Relaxed structures: amorphous Al48Hf34Zr18 oxide

A learned potential made each cell by melting and quenching, and DFT then relaxed it at 0 K.

A cell of the glass, with its volume free (Al18Hf12O65Zr7), relaxed in r2SCAN+rVV10:
102
Lattice="10.6731 0 0 0 10.6731 0 0 0 10.6731" pbc="T T T"
O 0.936 2.992 0.179
O 6.206 2.033 0.533
O 8.982 2.357 0.521
O 9.707 8.841 0.746
Hf 10.037 6.723 0.828
O 3.328 5.251 0.903
O 3.553 0.192 1.137
O 5.93 6.961 1.084
O 10.645 0.485 1.19
Al 1.761 0.25 1.475
O 10.216 4.739 1.546
Al 7.611 1.85 1.67
Zr 3.921 6.906 1.655
O 1.087 7.155 1.662
Hf 4.489 1.904 1.811
Hf 10.595 2.613 1.892
O 8.336 6.35 1.932
O 7.969 0.065 2.033
Al 9.607 10.092 2.165
O 5.32 9.281 2.332
O 1.81 1.829 2.392
Al 6.793 6.867 2.757
O 6.225 1.696 2.936
O 8.614 2.852 2.902
O 3.759 3.386 2.927
Al 6.82 9.831 2.995
O 1.813 9.91 2.982
Al 1.22 8.102 3.092
Hf 8.985 4.867 3.221
O 5.149 6.111 3.21
O 3.049 7.917 3.258
O 10.19 8.919 3.373
O 10.109 0.793 3.649
O 7.564 8.347 3.584
Hf 3.995 9.691 3.712
O 3.918 1.039 3.812
O 0.25 3.631 3.789
Al 2.569 2.227 3.986
O 10.246 6.192 4.112
O 2.44 5.759 4.232
O 7.516 5.978 4.287
Hf 4.26 4.691 4.362
Al 0.878 5.095 4.583
O 6.138 10.273 4.615
Hf 0.784 10.256 4.779
O 1.063 8.059 4.924
Hf 6.127 1.65 5.039
Hf 9.7 2.282 5.044
O 5.973 3.716 4.973
Zr 9.287 7.852 5.039
O 4.752 8.223 5.089
O 1.31 1.545 5.215
O 2.973 3.338 5.333
O 8.763 4.051 5.267
Hf 2.981 7.334 5.511
Al 7.226 4.812 5.582
O 2.767 9.817 5.588
O 8.011 1.349 5.707
Al 6.163 8.93 5.829
O 9.904 9.757 5.955
O 4.231 5.745 6.135
O 0.836 4.756 6.273
O 7.675 8.284 6.433
O 4.873 1.451 6.504
O 9.719 6.876 6.87
O 10.274 2.05 7.016
Hf 1.802 2.971 6.975
O 6.634 5.257 7.143
Zr 3.609 0.055 7.248
O 5.461 9.632 7.238
O 2.194 7.165 7.34
Zr 9.17 0.29 7.526
Al 4.762 5.034 7.719
O 2.339 1.364 7.979
Zr 0.615 5.959 7.955
O 3.241 4.097 8.1
O 7.486 0.588 8.443
Zr 8.437 7.604 8.379
O 0.801 3.979 8.63
O 3.14 9.213 8.579
O 8.67 3.789 8.651
Al 7.21 4.612 8.705
O 9.591 9.201 8.732
Al 6.203 10.153 8.722
O 4.671 6.476 8.837
O 5.711 3.697 8.855
Al 3.121 7.436 8.976
O 10.267 0.77 9.212
O 4.811 0.435 9.361
O 6.744 8.63 9.385
Hf 10.039 2.723 9.486
O 7.313 6.18 9.503
O 9.94 6.577 9.488
O 1.921 6.214 9.587
Al 5.251 2.225 9.723
Al 5.897 7.19 10.013
Zr 2.479 4.188 10.11
Al 10.525 9.977 10.226
Al 3.408 9.883 10.253
O 3.814 2.698 10.648
O 3.912 8.142 10.616
O 1.627 9.925 10.597

A cell of the glass, with its volume free (Al18Hf13O65Zr6), relaxed in r2SCAN+rVV10:
102
Lattice="10.6992 0 0 0 10.6992 0 0 0 10.6992" pbc="T T T"
O 3.486 1.327 0.086
Hf 6.101 4.279 0.069
O 6.088 0.379 0.198
O 0.826 0.657 0.178
Zr 9.281 4.761 0.162
O 0.598 5.297 0.214
Al 0.494 7.066 0.322
O 5.032 5.883 0.378
O 10.447 8.75 0.354
Zr 8.093 1.021 0.5
O 9.393 6.681 0.921
O 2.124 7.433 0.942
Hf 1.785 2.229 1.091
O 10.22 3.196 1.22
Al 4.835 1.127 1.269
O 6.857 8.6 1.45
Al 0.242 10.176 1.358
O 5.262 2.882 1.46
O 7.553 4.726 1.521
O 4.227 8.613 1.523
O 9.211 10.386 1.788
Hf 8.823 8.243 2.152
O 8.139 1.908 2.414
O 2.52 3.954 2.386
Al 2.687 8.399 2.37
O 1.593 9.849 2.435
O 3.393 1.478 2.45
Al 5.571 9.044 2.541
O 5.729 0.143 2.668
O 0.75 1.638 2.863
Al 4.075 3.171 2.89
Hf 9.892 2.872 3.098
O 10.46 8.239 3.116
Hf 7.004 5.058 3.378
O 5.023 4.541 3.456
Al 1.887 5.249 3.461
O 8.042 6.768 3.468
O 2.118 7.032 3.493
Hf 7.393 0.561 3.852
O 0.233 4.678 3.869
O 8.04 9.343 4.038
Zr 2.323 0.721 4.083
O 3.136 9.32 4.082
O 5.581 8.456 4.182
O 8.497 4.107 4.294
O 6.602 2.396 4.62
Hf 1.031 8.534 4.58
O 3.737 2.518 4.696
O 9.141 1.556 4.846
O 2.795 4.99 5.016
O 6.025 6.123 4.992
O 0.645 10.498 5.043
Al 4.601 5.117 5.073
Hf 7.31 7.744 5.169
Al 4.585 9.558 5.193
O 6.044 0.025 5.392
O 1.28 2.275 5.389
Al 8.038 2.868 5.601
Hf 9.926 5.315 5.629
O 10.323 7.426 5.592
O 3.542 0.291 5.762
Al 10.629 1.226 5.835
Al 2.566 3.41 5.857
Zr 5.255 1.734 6.144
O 8.228 6.06 6.366
O 4.742 4.082 6.503
O 9.357 3.611 6.568
O 1.746 8.615 6.619
O 4.488 8.754 6.772
O 7.175 2.327 7.1
O 0.54 5.597 7.136
O 7.151 8.212 7.128
O 10.181 1.307 7.497
O 2.477 3.562 7.62
Hf 0.256 7.665 7.578
Zr 2.963 9.941 7.68
O 4.547 0.983 7.938
O 5.789 6.234 7.915
Al 5.587 7.998 7.853
Al 7.681 6.406 8.05
Al 4.596 4.937 8.084
O 1.911 0.833 8.401
Zr 8.799 2.646 8.399
O 10.606 9.543 8.521
O 9.112 7.388 8.653
O 3.293 5.842 8.918
Al 0.258 0.549 9.011
Hf 3.367 2.209 9.012
Hf 1.329 4.905 8.978
O 10.105 4.02 9.09
O 4.929 3.611 9.213
O 3.104 8.869 9.248
O 1.023 6.994 9.27
O 7.646 5.223 9.45
O 5.526 8.307 9.579
Al 9.388 8.853 9.588
O 9.418 1.16 9.722
O 8.015 9.746 10.035
O 1.964 3.284 10.118
O 7.716 2.847 10.292
Hf 3.736 7.302 10.39
Al 6.435 9.352 10.587

A cell of the glass, with its volume free (Al16Hf12O62Zr7), relaxed in r2SCAN+rVV10:
97
Lattice="10.3159 0 0 0 10.3159 0 0 0 10.3159" pbc="T T T"
Al 1.716 10.001 0
O 8.373 0.588 0.132
Hf 9.567 2.427 0.126
O 2.318 8.165 0.108
Hf 6.644 9.666 0.061
Al 5.266 2.122 0.185
O 8.725 4.6 0.642
O 5.794 6.052 0.584
O 0.816 1.165 0.652
O 3.662 2.552 0.703
O 0.944 3.732 0.898
O 5.023 8.948 1.235
O 6.088 3.496 1.26
O 7.535 8.293 1.368
O 5.825 0.983 1.45
Hf 4.283 4.612 1.573
O 3.678 6.686 1.627
O 2.588 10.094 1.622
Zr 10.233 5.52 1.677
O 0.202 7.634 1.718
Zr 2.24 1.894 2.004
O 8.752 2.382 2.002
Hf 2.273 8.061 2.17
Zr 5.778 7.419 2.435
Al 4.727 10.255 2.584
O 2.812 3.894 2.653
Zr 6.835 2.275 2.932
Hf 8.813 8.131 2.915
O 8.839 6.099 2.968
O 5.215 5.59 3.248
O 1.651 6.201 3.221
O 3.674 1.185 3.368
Al 9.688 2.392 3.488
O 0.074 4.022 3.516
O 4.195 8.721 3.546
O 0.786 1.35 3.619
O 6.231 0.37 3.7
Al 1.802 4.518 3.937
O 7.022 7.921 3.852
O 1.388 8.744 3.874
O 5.303 3.05 4.038
O 9.156 9.779 4.028
O 7.562 4.175 4.152
O 8.303 1.825 4.4
Al 0.533 10.135 4.469
Al 1.283 7.057 4.78
Hf 5.812 4.842 5.02
Zr 8.907 5.333 5.015
O 9.821 7.339 4.993
O 2.57 3.336 5.072
Hf 7.509 0.176 5.27
Hf 4.117 1.916 5.287
Al 3.79 8.918 5.276
O 1.045 5.331 5.45
O 3.01 0.139 5.744
O 2.659 7.613 5.694
O 7.185 6.06 5.969
O 4.068 5.362 6.082
O 5.722 0.803 6.211
O 0.408 9.786 6.263
Al 1.484 3.873 6.385
O 5.015 8.157 6.389
O 7.977 8.787 6.367
O 0.568 2.4 6.533
Al 9.679 8.337 6.461
O 5.588 3.414 6.569
O 9.251 4.411 6.824
O 8.156 1.431 6.88
Al 3.79 6.922 6.888
O 3.327 2.286 7.249
Hf 1.775 0.844 7.31
Al 9.41 2.648 7.574
Zr 6.744 7.603 7.623
Hf 6.437 1.974 7.746
O 10.232 7.135 7.657
Zr 4.103 4.237 7.888
O 2.083 4.498 7.905
O 5.063 6.123 8.219
Al 9.599 5.496 8.314
O 2.757 7.224 8.291
O 10.099 1.216 8.573
O 7.899 6.026 8.683
O 7.903 8.998 8.813
O 2.572 0.216 8.913
O 7.961 2.952 8.934
O 10.274 3.777 8.91
Al 1.14 7.558 9.044
O 5.552 8.378 9.139
O 5.497 3.419 9.165
Al 9.251 10.079 9.173
O 5.734 0.894 9.264
O 0.344 9.108 9.443
Al 1.535 4.481 9.64
O 0.546 6.014 9.806
Hf 4.123 7.154 9.898
Hf 7.045 4.708 9.962
O 3.305 5.01 10.021

A cell of the glass, with its volume free (Al18Hf13O65Zr6), relaxed in r2SCAN+rVV10:
102
Lattice="10.6576 0 0 0 10.6576 0 0 0 10.6576" pbc="T T T"
O 5.002 1.93 0.018
O 8.25 7.39 0.02
O 2.196 8.831 0.004
O 9.663 2.103 0.162
Zr 3.954 5.997 0.164
O 2.36 3.33 0.289
Hf 0.563 4.891 0.305
O 1.505 0.858 0.399
O 7.161 0.897 0.568
O 5.886 6.48 0.691
O 9.97 9.878 0.706
Al 4.061 3.095 0.829
O 2.076 5.856 1.222
Hf 5.315 0.224 1.296
O 6.201 8.987 1.446
Zr 8.935 0.869 1.485
O 7.534 4.422 1.578
Al 2.722 8.899 1.632
O 4.701 4.451 1.749
O 9.791 5.803 1.741
O 0.198 3.602 1.884
O 3.812 7.507 1.991
Zr 1.57 2.128 2.072
O 3.693 2.128 2.306
O 3.636 10.199 2.329
Al 9.107 4.11 2.398
Al 5.538 7.773 2.558
Al 6.249 4.927 2.667
O 1.351 8.437 2.7
O 8.74 2.42 2.848
O 0.242 0.847 2.862
Hf 2.234 6.607 3.181
O 5.909 0.524 3.263
O 6.319 6.488 3.359
Al 9.685 6.392 3.457
O 8.722 10.617 3.629
O 1.982 3.056 3.947
O 0.606 5.631 3.879
Hf 4.093 3.363 4.003
O 8.601 5.069 3.972
O 3.508 5.324 4.008
Zr 0.232 9.734 4.046
O 6.125 3.806 4.084
O 5.073 8.57 4.139
Al 9.554 1.676 4.31
Al 7.201 0.389 4.433
O 9.721 7.925 4.371
Zr 4.202 10.39 4.431
O 2.208 9.98 4.624
Al 0.852 4.105 4.783
O 10.012 3.27 4.971
O 4.412 1.642 5.226
O 2.517 7.236 5.171
O 7.861 1.829 5.301
O 10.558 0.704 5.376
Hf 7.851 3.826 5.486
O 6.396 10.147 5.723
Al 3.229 5.672 5.825
O 3.817 3.988 5.977
Hf 5.74 8.015 6.006
O 7.592 7.509 6.102
Al 2.255 8.738 6.054
Al 9.266 8.096 6.177
O 0.475 9.123 6.221
O 1.456 4.909 6.293
O 3.883 9.457 6.415
O 4.692 6.359 6.718
O 8.889 9.766 6.882
Al 10.43 0.019 6.972
Hf 4.716 2.517 7.005
O 6.272 3.976 6.98
O 9.053 4.066 7.237
O 10.145 6.973 7.305
Hf 0.065 5.074 7.731
O 2.27 8.03 7.735
Hf 7.124 10.378 7.703
Al 5.541 5.337 7.979
O 5.758 8.831 7.97
O 3.15 2.39 8.104
O 5.652 1.143 8.183
O 10.619 1.301 8.184
Al 0.744 7.665 8.429
O 7.988 1.284 8.635
Zr 3.662 9.283 8.669
O 2.041 10.557 8.777
O 6.698 6.317 8.851
Hf 9.178 2.801 9.019
O 0.59 3.597 9.06
Hf 1.711 1.895 9.243
O 10.536 8.957 9.181
O 4.485 4.751 9.33
O 1.012 6.155 9.293
O 7.7 9.478 9.441
O 4.251 7.51 9.605
Al 6.529 1.846 9.713
O 7.26 3.478 9.666
O 9.442 4.897 9.808
Hf 6.235 8.159 10.07
Al 9.106 8.82 10.23
O 4.883 9.918 10.196
Al 0.936 9.984 10.292
Hf 7.627 5.432 10.454

A cell of the glass, with its volume free (Al18Hf12O65Zr7), relaxed in r2SCAN+rVV10:
102
Lattice="10.5877 0 0 0 10.5877 0 0 0 10.5877" pbc="T T T"
O 6.144 7.031 0.121
O 7.267 2.616 0.155
O 1.755 2.544 0.32
O 10.177 1.086 0.448
Al 8.627 3.741 0.368
Al 8.894 10.285 0.448
Hf 8.247 7.25 0.584
Hf 2.993 6.991 0.733
O 7.699 5.171 0.799
O 1.852 5.314 0.787
O 4.029 9.045 0.975
O 9.664 8.868 1.202
Al 6.591 1.401 1.345
Al 0.813 8.963 1.273
O 4.559 3.57 1.406
Zr 5.709 5.295 1.354
O 9.966 3.527 1.462
O 9.852 6.312 1.694
O 7.916 0.318 1.799
Al 0.438 4.951 1.823
O 1.563 10.488 1.832
Hf 0.729 1.935 1.982
O 5.041 1.081 2.208
O 1.72 7.762 2.224
O 4.214 6.403 2.329
O 7.488 7.319 2.519
Hf 3.62 10.27 2.457
O 7.173 2.375 2.864
O 1.163 3.809 3.055
Zr 4.607 2.797 3.28
Al 9.115 6.7 3.319
Al 8.353 0.94 3.44
O 5.091 9.282 3.411
O 10.147 1.161 3.465
O 2.732 1.534 3.464
O 5.795 4.693 3.452
O 8.752 5.114 3.967
Al 1.46 7.673 3.957
Al 4.312 5.865 4.065
O 0.182 6.453 4.135
Hf 6.712 8.358 4.08
O 2.681 9.369 4.059
Hf 7.477 3.7 4.458
O 3.522 4.196 4.537
O 0.358 9.012 4.467
O 7.929 10.067 4.452
Al 1.821 3.64 4.667
Hf 1.383 0.244 4.777
O 2.85 6.847 4.79
O 8.566 7.681 4.752
O 5.386 7.061 4.913
O 8.166 1.782 5.148
O 5.656 2.505 5.077
Al 10.076 5.283 5.337
Al 9.368 9.171 5.291
O 1.092 2.205 5.437
Zr 4.018 8.675 5.447
O 9.385 3.682 5.822
O 1.201 4.833 5.829
O 5.743 9.582 5.835
O 10.166 0.184 5.923
Al 9.915 2 5.871
Hf 6.595 0.742 6.187
O 6.876 4.486 6.169
O 2.659 10.441 6.356
O 9.421 5.839 6.932
Hf 5.328 3.537 7
Hf 2.394 5.958 7.006
O 4.822 1.451 7.091
O 3.38 7.833 7.126
O 9.374 8.755 7.087
O 4.37 5.329 7.263
O 7.713 10.467 7.504
Al 3.283 0.897 7.71
O 9.789 1.852 7.68
Zr 8.45 4.132 7.733
O 1.019 7.323 7.728
Al 9.718 10.539 7.692
O 7.006 2.474 7.807
Al 9.871 7.239 7.822
O 6.232 8.273 8.382
O 2.359 2.207 8.46
O 0.92 10.536 8.455
O 2.124 4.909 8.639
O 6.881 5.084 8.616
Zr 2.226 8.866 8.585
Al 7.903 9 8.674
Hf 5.435 6.436 8.784
O 3.764 10.223 8.869
O 4.833 3.181 9.058
O 8.826 7.387 9.211
Zr 0.497 1.834 9.305
O 9.204 10.125 9.319
Al 6.209 2.137 9.388
O 9.508 3.738 9.417
O 3.821 7.701 9.509
Zr 3.056 3.819 9.984
Hf 5.285 9.274 10.027
O 5.838 0.678 10.307
O 4.316 5.475 10.348
O 1.524 8.314 10.384
O 7.374 9.163 10.521

A cell of the glass, with its volume free (Al18Hf13O65Zr6), relaxed in r2SCAN+rVV10:
102
Lattice="10.5679 0 0 0 10.5679 0 0 0 10.5679" pbc="T T T"
Al 6.397 0.518 0.195
O 1.391 5.545 0.314
O 5.792 9.459 0.325
O 8.923 3.268 0.369
O 9.523 7.433 0.393
Hf 10.449 9.118 0.529
O 3.035 2.697 0.619
O 3.54 7.806 0.662
Al 4.888 2.698 0.978
Hf 1.693 1.302 1.367
O 6.468 1.859 1.36
O 7.216 6.17 1.44
Hf 5.135 6.365 1.357
O 10.307 0.741 1.45
O 0.687 3.212 1.457
Zr 2.628 4.444 1.559
O 4.941 4.345 1.813
O 1.102 8.312 1.938
O 3.317 10.197 1.911
Hf 9.317 2.528 2.271
O 9.293 8.936 2.392
O 3.254 6.126 2.634
O 4.389 1.968 2.715
Hf 2.98 8.239 2.725
O 5.111 7.852 2.821
Al 7.828 5.579 2.946
O 7.837 3.816 3.003
O 8.154 1.126 3.109
Al 10.423 7.649 3.115
O 1.911 1.036 3.281
O 9.549 5.999 3.418
Hf 6.287 2.301 3.503
O 2.073 3.938 3.494
Al 3.754 0.533 3.684
Hf 8.983 10.038 4.01
O 1.556 7.201 4.077
O 10.109 3.242 4.226
O 6.89 6.243 4.266
O 3.506 9.315 4.378
O 5.449 0.679 4.483
Zr 2.663 5.5 4.607
O 5.371 3.782 4.738
O 10.086 8.424 4.724
Zr 1.503 2.291 4.767
Al 9.856 4.88 4.817
Zr 5.696 8.113 4.758
O 10.301 0.76 4.887
O 7.29 9.414 4.897
O 4.355 6.315 5.156
O 2.967 1.01 5.48
O 7.461 2.043 5.456
Al 5.909 5.458 5.505
O 0.674 5.607 5.715
Al 0.663 7.521 5.691
O 2.848 3.667 5.822
Hf 6.465 0.391 6.303
Zr 9.31 1.893 6.267
Al 4.671 3.264 6.316
O 5.054 9.281 6.339
O 9.002 4.77 6.442
Hf 3.064 9.832 6.541
O 6.191 7.025 6.631
O 2.007 8.171 6.577
O 0.668 2.568 6.67
O 8.576 0.181 7.018
O 6.083 4.397 6.952
O 5.125 1.757 7.19
O 10.344 7.373 7.29
Al 2.117 3.378 7.493
Al 10.375 5.615 7.505
Al 7.733 4.266 7.647
O 1.27 10.287 7.571
O 3.845 3.865 7.904
O 8.383 2.715 8.1
O 6.475 10.105 8.147
Hf 5.601 8.209 8.191
Al 0.693 8.659 8.153
O 1.121 4.613 8.268
O 2.596 1.916 8.465
O 3.869 6.793 8.46
O 3.839 9.477 8.499
Al 8.234 9.845 8.59
Al 4.355 2.196 8.817
O 7.703 8.133 8.797
Al 1.248 0.869 8.863
Hf 5.083 5.142 8.934
O 7.132 5.082 9.037
O 9.508 5.443 9.096
O 9.963 9.605 9.133
O 0.057 2.054 9.411
O 1.414 8.012 9.616
Al 8.842 2.043 9.659
O 5.296 3.333 9.858
Al 2.672 6.789 9.913
O 7.985 0.556 9.956
O 5.837 6.896 10.016
O 4.744 1.026 10.141
Zr 0.154 4.174 10.108
Hf 7.963 6.631 10.074
O 1.788 0.021 10.355
O 3.758 5.422 10.541
Hf 3.852 9.722 10.508
